Relaxed crystal structures

NbFeSi (Pnma), relaxed in r2SCAN:
{"group": "Pnma", "cell": {"a": 6.33, "b": 3.517, "c": 7.475}, "sites": [["Nb", "4c", 0.0342, 0.25, 0.6677], ["Fe", "4c", 0.1354, 0.25, 0.0623], ["Si", "4c", 0.7654, 0.25, 0.1317]]}

NbNiSi (Pnma), relaxed in r2SCAN:
{"group": "Pnma", "cell": {"a": 6.214, "b": 3.669, "c": 7.049}, "sites": [["Nb", "4c", 0.0187, 0.25, 0.6761], ["Ni", "4c", 0.152, 0.25, 0.0671], ["Si", "4c", 0.7809, 0.25, 0.1168]]}

TiNbSi (P4/mbm), relaxed in r2SCAN:
{"group": "P4/mbm", "cell": {"a": 6.146, "c": 5.029}, "sites": [["Nb", "4g", 0.1597, 0.6597, 0], ["Ti", "4h", 0.6577, 0.1577, 0.5], ["Si", "4e", 0, 0, 0.2534]]}

NbVSi (I4/mmm), relaxed in r2SCAN:
{"group": "I4/mmm", "cell": {"a": 3.556, "c": 13.961}, "sites": [["Nb", "4e", 0, 0, 0.321], ["V", "4c", 0, 0.5, 0], ["Si", "4e", 0, 0, 0.1299]]}

NbBeSi (P63/mmc), relaxed in r2SCAN:
{"group": "P6_3/mmc", "cell": {"a": 3.671, "c": 6.626}, "sites": [["Nb", "2a", 0, 0, 0], ["Be", "2c", "1/3", "2/3", 0.25], ["Si", "2d", "1/3", "2/3", 0.75]]}

NbNiGe (Pnma), relaxed in r2SCAN:
{"group": "Pnma", "cell": {"a": 6.295, "b": 3.756, "c": 7.173}, "sites": [["Nb", "4c", 0.0168, 0.25, 0.6768], ["Ni", "4c", 0.1591, 0.25, 0.0704], ["Ge", "4c", 0.7825, 0.25, 0.1153]]}

NbReSi (P-62m), relaxed in r2SCAN:
{"group": "P-62m", "cell": {"a": 6.826, "c": 3.312}, "sites": [["Nb", "3g", 0.5976, 0, 0.5], ["Re", "3f", 0.2574, 0, 0], ["Si", "2c", "1/3", "2/3", 0], ["Si", "1b", 0, 0, 0.5]]}
